Relaxed crystal structures

WBi3 (R-3m), relaxed in r2SCAN+rVV10:
{"group": "R-3m", "cell": {"a": 3.333, "c": 70.462}, "sites": [["W", "6c", 0, 0, 0.1787], ["Bi", "6c", 0, 0, 0.0252], ["Bi", "6c", 0, 0, 0.0691], ["Bi", "6c", 0, 0, 0.1208]]}

WBi3 (P-3m1), relaxed in r2SCAN+rVV10:
{"group": "P-3m1", "cell": {"a": 4.492, "c": 138.781}, "sites": [["W", "2d", "1/3", "2/3", 0.0032], ["W", "2c", 0, 0, 0.0098], ["W", "2d", "2/3", "1/3", 0.0163], ["W", "2d", "1/3", "2/3", 0.023], ["W", "2c", 0, 0, 0.0295], ["W", "2d", "2/3", "1/3", 0.0361], ["W", "2d", "1/3", "2/3", 0.0426], ["W", "2c", 0, 0, 0.0489], ["W", "2d", "2/3", "1/3", 0.0556], ["W", "2d", "1/3", "2/3", 0.0613], ["Bi", "2c", 0, 0, 0.071], ["Bi", "2d", "1/3", "2/3", 0.085], ["Bi", "2d", "2/3", "1/3", 0.1009], ["Bi", "2d", "1/3", "2/3", 0.1136], ["Bi", "2c", 0, 0, 0.1301], ["Bi", "2d", "2/3", "1/3", 0.142], ["Bi", "2d", "1/3", "2/3", 0.1591], ["Bi", "2c", 0, 0, 0.1709], ["Bi", "2d", "2/3", "1/3", 0.1882], ["Bi", "2d", "1/3", "2/3", 0.1999], ["Bi", "2c", 0, 0, 0.2173], ["Bi", "2d", "2/3", "1/3", 0.2291], ["Bi", "2d", "1/3", "2/3", 0.2465], ["Bi", "2c", 0, 0, 0.2582], ["Bi", "2d", "2/3", "1/3", 0.2756], ["Bi", "2d", "1/3", "2/3", 0.2873], ["Bi", "2c", 0, 0, 0.3048], ["Bi", "2d", "2/3", "1/3", 0.3165], ["Bi", "2d", "1/3", "2/3", 0.3339], ["Bi", "2c", 0, 0, 0.3456], ["Bi", "2d", "2/3", "1/3", 0.363], ["Bi", "2d", "1/3", "2/3", 0.3747], ["Bi", "2c", 0, 0, 0.3922], ["Bi", "2d", "2/3", "1/3", 0.4039], ["Bi", "2d", "1/3", "2/3", 0.4213], ["Bi", "2c", 0, 0, 0.433], ["Bi", "2d", "2/3", "1/3", 0.4504], ["Bi", "2d", "1/3", "2/3", 0.4621], ["Bi", "2c", 0, 0, 0.4796], ["Bi", "2d", "2/3", "1/3", 0.4913]]}

WBi3 (P4/nmm), relaxed in r2SCAN+rVV10:
{"group": "P4/nmm", "origin": 2, "cell": {"a": 3.214, "c": 224.553}, "sites": [["W", "2c", 0.25, 0.25, 0.0035], ["W", "2c", 0.75, 0.75, 0.0104], ["W", "2c", 0.25, 0.25, 0.0174], ["W", "2c", 0.75, 0.75, 0.0243], ["W", "2c", 0.25, 0.25, 0.0313], ["W", "2c", 0.75, 0.75, 0.0382], ["W", "2c", 0.25, 0.25, 0.0453], ["W", "2c", 0.75, 0.75, 0.0521], ["W", "2c", 0.25, 0.25, 0.0592], ["W", "2c", 0.75, 0.75, 0.0656], ["Bi", "2c", 0.25, 0.25, 0.0745], ["Bi", "2c", 0.25, 0.25, 0.0906], ["Bi", "2c", 0.25, 0.25, 0.1044], ["Bi", "2c", 0.25, 0.25, 0.1193], ["Bi", "2c", 0.25, 0.25, 0.1334], ["Bi", "2c", 0.25, 0.25, 0.1479], ["Bi", "2c", 0.25, 0.25, 0.1623], ["Bi", "2c", 0.25, 0.25, 0.1767], ["Bi", "2c", 0.25, 0.25, 0.191], ["Bi", "2c", 0.25, 0.25, 0.2054], ["Bi", "2c", 0.25, 0.25, 0.2198], ["Bi", "2c", 0.25, 0.25, 0.2342], ["Bi", "2c", 0.25, 0.25, 0.2486], ["Bi", "2c", 0.25, 0.25, 0.2629], ["Bi", "2c", 0.25, 0.25, 0.2773], ["Bi", "2c", 0.25, 0.25, 0.2917], ["Bi", "2c", 0.25, 0.25, 0.3061], ["Bi", "2c", 0.25, 0.25, 0.3205], ["Bi", "2c", 0.25, 0.25, 0.3349], ["Bi", "2c", 0.25, 0.25, 0.3492], ["Bi", "2c", 0.25, 0.25, 0.3636], ["Bi", "2c", 0.25, 0.25, 0.378], ["Bi", "2c", 0.25, 0.25, 0.3924], ["Bi", "2c", 0.25, 0.25, 0.4067], ["Bi", "2c", 0.25, 0.25, 0.4212], ["Bi", "2c", 0.25, 0.25, 0.4355], ["Bi", "2c", 0.25, 0.25, 0.45], ["Bi", "2c", 0.25, 0.25, 0.4642], ["Bi", "2c", 0.25, 0.25, 0.4789], ["Bi", "2c", 0.25, 0.25, 0.4928]]}

WBi3 (P2/m), relaxed in r2SCAN+rVV10:
{"group": "P2/m", "cell": {"a": 4.598, "b": 4.543, "c": 113.464, "beta": 88.3}, "sites": [["W", "2m", 0.245, 0, 0.0068], ["W", "2n", 0.7451, 0.5, 0.0068], ["W", "2m", 0.7348, 0, 0.0207], ["W", "2n", 0.2348, 0.5, 0.0207], ["W", "2m", 0.2247, 0, 0.0341], ["W", "2n", 0.7249, 0.5, 0.0341], ["W", "2m", 0.7147, 0, 0.0481], ["W", "2n", 0.2142, 0.5, 0.0482], ["W", "2m", 0.2067, 0, 0.0608], ["W", "2n", 0.7041, 0.5, 0.0606], ["Bi", "2m", 0.6948, 0, 0.0781], ["Bi", "2n", 0.1938, 0.5, 0.0781], ["Bi", "2m", 1.1931, 0, 0.1083], ["Bi", "2n", 0.6419, 0.5, 0.1056], ["Bi", "2m", 1.149, 0, 0.1349], ["Bi", "2n", 0.6992, 0.5, 0.135], ["Bi", "2m", 1.2305, 0, 0.1655], ["Bi", "2n", 0.6768, 0.5, 0.1629], ["Bi", "2m", 1.1949, 0, 0.1924], ["Bi", "2n", 0.745, 0.5, 0.1939], ["Bi", "2m", 0.2775, 0, 0.2234], ["Bi", "2n", 0.7276, 0.5, 0.221], ["Bi", "2m", 0.2515, 0, 0.2503], ["Bi", "2n", 0.8001, 0.5, 0.2524], ["Bi", "2m", 0.3273, 0, 0.2818], ["Bi", "2n", 0.7798, 0.5, 0.2793], ["Bi", "2m", 0.3076, 0, 0.3086], ["Bi", "2n", 0.8544, 0.5, 0.311], ["Bi", "2m", 0.3799, 0, 0.3403], ["Bi", "2n", 0.8336, 0.5, 0.3378], ["Bi", "2m", 0.3603, 0, 0.367], ["Bi", "2n", 0.9062, 0.5, 0.3695], ["Bi", "2m", 0.4322, 0, 0.3988], ["Bi", "2n", 0.8865, 0.5, 0.3963], ["Bi", "2m", 0.4125, 0, 0.4256], ["Bi", "2n", 0.958, 0.5, 0.4281], ["Bi", "2m", 0.484, 0, 0.4574], ["Bi", "2n", 0.9385, 0.5, 0.4548], ["Bi", "2m", 0.4643, 0, 0.4841], ["Bi", "2n", 0.0097, 0.5, 0.4866]]}

WBi3 (Pnma), relaxed in r2SCAN+rVV10:
{"group": "Pnma", "cell": {"a": 9.099, "b": 4.261, "c": 12.111}, "sites": [["W", "4c", 0.0777, 0.25, 0.5147], ["Bi", "4c", 0.2804, 0.25, 0.8873], ["Bi", "4c", 0.3623, 0.25, 0.6151], ["Bi", "4c", 0.4055, 0.25, 0.187]]}

WBi3 (Pmma), relaxed in r2SCAN+rVV10:
{"group": "Pmma", "cell": {"a": 4.461, "b": 3.217, "c": 162.629}, "sites": [["W", "2e", 0.25, 0, 0.0068], ["W", "2f", 0.75, 0.5, 0.0068], ["W", "2e", 0.75, 0, 0.0205], ["W", "2f", 0.25, 0.5, 0.0205], ["W", "2e", 0.25, 0, 0.0342], ["W", "2f", 0.75, 0.5, 0.0342], ["W", "2e", 0.75, 0, 0.0477], ["W", "2f", 0.25, 0.5, 0.0479], ["W", "2e", 0.25, 0, 0.0615], ["W", "2f", 0.75, 0.5, 0.0611], ["Bi", "2e", 0.75, 0, 0.0756], ["Bi", "2e", 0.25, 0, 0.0923], ["Bi", "2e", 0.75, 0, 0.1055], ["Bi", "2e", 0.25, 0, 0.121], ["Bi", "2e", 0.75, 0, 0.1347], ["Bi", "2e", 0.25, 0, 0.1494], ["Bi", "2e", 0.75, 0, 0.1636], ["Bi", "2e", 0.25, 0, 0.1779], ["Bi", "2e", 0.75, 0, 0.1924], ["Bi", "2e", 0.25, 0, 0.2064], ["Bi", "2e", 0.75, 0, 0.221], ["Bi", "2e", 0.25, 0, 0.2351], ["Bi", "2e", 0.75, 0, 0.2496], ["Bi", "2e", 0.25, 0, 0.2638], ["Bi", "2e", 0.75, 0, 0.2781], ["Bi", "2e", 0.25, 0, 0.2925], ["Bi", "2e", 0.75, 0, 0.3067], ["Bi", "2e", 0.25, 0, 0.3212], ["Bi", "2e", 0.75, 0, 0.3354], ["Bi", "2e", 0.25, 0, 0.3497], ["Bi", "2e", 0.75, 0, 0.364], ["Bi", "2e", 0.25, 0, 0.3783], ["Bi", "2e", 0.75, 0, 0.3927], ["Bi", "2e", 0.25, 0, 0.4069], ["Bi", "2e", 0.75, 0, 0.4213], ["Bi", "2e", 0.25, 0, 0.4356], ["Bi", "2e", 0.75, 0, 0.4499], ["Bi", "2e", 0.25, 0, 0.4642], ["Bi", "2e", 0.75, 0, 0.4785], ["Bi", "2e", 0.25, 0, 0.4928]]}

WBi3 (P3m1), relaxed in r2SCAN+rVV10:
{"group": "P3m1", "cell": {"a": 4.489, "c": 140.278}, "sites": [["W", "1b", "1/3", "2/3", 0.0032], ["W", "1a", 0, 0, 0.0097], ["W", "1c", "2/3", "1/3", 0.0162], ["W", "1b", "1/3", "2/3", 0.0227], ["W", "1a", 0, 0, 0.0291], ["W", "1c", "2/3", "1/3", 0.0358], ["W", "1b", "1/3", "2/3", 0.0422], ["W", "1a", 0, 0, 0.0485], ["W", "1c", "2/3", "1/3", 0.0554], ["W", "1b", "1/3", "2/3", 0.0602], ["W", "1c", "2/3", "1/3", 0.9968], ["W", "1a", 0, 0, 0.9903], ["W", "1b", "1/3", "2/3", 0.9838], ["W", "1c", "2/3", "1/3", 0.9773], ["W", "1a", 0, 0, 0.9708], ["W", "1b", "1/3", "2/3", 0.9641], ["W", "1c", "2/3", "1/3", 0.9578], ["W", "1a", 0, 0, 0.9514], ["W", "1b", "1/3", "2/3", 0.9446], ["W", "1c", "2/3", "1/3", 0.9397], ["Bi", "1a", 0, 0, 0.07], ["Bi", "1b", "1/3", "2/3", 0.0892], ["Bi", "1c", "2/3", "1/3", 0.101], ["Bi", "1a", 0, 0, 0.1184], ["Bi", "1b", "1/3", "2/3", 0.13], ["Bi", "1c", "2/3", "1/3", 0.1473], ["Bi", "1a", 0, 0, 0.1589], ["Bi", "1b", "1/3", "2/3", 0.1761], ["Bi", "1c", "2/3", "1/3", 0.1877], ["Bi", "1a", 0, 0, 0.205], ["Bi", "1b", "1/3", "2/3", 0.2166], ["Bi", "1c", "2/3", "1/3", 0.2339], ["Bi", "1a", 0, 0, 0.2455], ["Bi", "1b", "1/3", "2/3", 0.2627], ["Bi", "1c", "2/3", "1/3", 0.2743], ["Bi", "1a", 0, 0, 0.2916], ["Bi", "1b", "1/3", "2/3", 0.3032], ["Bi", "1c", "2/3", "1/3", 0.3204], ["Bi", "1a", 0, 0, 0.332], ["Bi", "1b", "1/3", "2/3", 0.3493], ["Bi", "1c", "2/3", "1/3", 0.3609], ["Bi", "1a", 0, 0, 0.3781], ["Bi", "1b", "1/3", "2/3", 0.3897], ["Bi", "1c", "2/3", "1/3", 0.407], ["Bi", "1a", 0, 0, 0.4186], ["Bi", "1b", "1/3", "2/3", 0.4358], ["Bi", "1c", "2/3", "1/3", 0.4474], ["Bi", "1a", 0, 0, 0.4647], ["Bi", "1b", "1/3", "2/3", 0.4762], ["Bi", "1c", "2/3", "1/3", 0.4935], ["Bi", "1a", 0, 0, 0.5051], ["Bi", "1b", "1/3", "2/3", 0.5224], ["Bi", "1c", "2/3", "1/3", 0.5339], ["Bi", "1a", 0, 0, 0.5512], ["Bi", "1b", "1/3", "2/3", 0.5628], ["Bi", "1c", "2/3", "1/3", 0.5801], ["Bi", "1a", 0, 0, 0.5916], ["Bi", "1b", "1/3", "2/3", 0.6089], ["Bi", "1c", "2/3", "1/3", 0.6205], ["Bi", "1a", 0, 0, 0.6377], ["Bi", "1b", "1/3", "2/3", 0.6493], ["Bi", "1c", "2/3", "1/3", 0.6666], ["Bi", "1a", 0, 0, 0.6782], ["Bi", "1b", "1/3", "2/3", 0.6954], ["Bi", "1c", "2/3", "1/3", 0.707], ["Bi", "1a", 0, 0, 0.7243], ["Bi", "1b", "1/3", "2/3", 0.7359], ["Bi", "1c", "2/3", "1/3", 0.7531], ["Bi", "1a", 0, 0, 0.7647], ["Bi", "1b", "1/3", "2/3", 0.782], ["Bi", "1c", "2/3", "1/3", 0.7936], ["Bi", "1a", 0, 0, 0.8108], ["Bi", "1b", "1/3", "2/3", 0.8224], ["Bi", "1c", "2/3", "1/3", 0.8397], ["Bi", "1a", 0, 0, 0.8513], ["Bi", "1b", "1/3", "2/3", 0.8687], ["Bi", "1c", "2/3", "1/3", 0.8802], ["Bi", "1a", 0, 0, 0.8977], ["Bi", "1b", "1/3", "2/3", 0.9094], ["Bi", "1a", 0, 0, 0.9299]]}

WBi3 (Cmce), relaxed in r2SCAN+rVV10:
{"group": "Cmce", "cell": {"a": 4.549, "b": 177.831, "c": 4.639}, "sites": [["W", "8f", 0, 0.2202, 0.0018], ["W", "8f", 0, 0.2281, 0.5004], ["W", "8f", 0, 0.2371, 0.9998], ["W", "8f", 0, 0.2455, 0.4999], ["Bi", "8f", 0, 0.0091, 0.0319], ["Bi", "8f", 0, 0.0273, 0.9682], ["Bi", "8f", 0, 0.0454, 0.0319], ["Bi", "8f", 0, 0.0637, 0.9681], ["Bi", "8f", 0, 0.0818, 0.0318], ["Bi", "8f", 0, 0.1, 0.9682], ["Bi", "8f", 0, 0.1181, 0.0322], ["Bi", "8f", 0, 0.1365, 0.9693], ["Bi", "8f", 0, 0.1543, 0.0332], ["Bi", "8f", 0, 0.1732, 0.9712], ["Bi", "8f", 0, 0.1905, 0.0311], ["Bi", "8f", 0, 0.2091, 0.501]]}
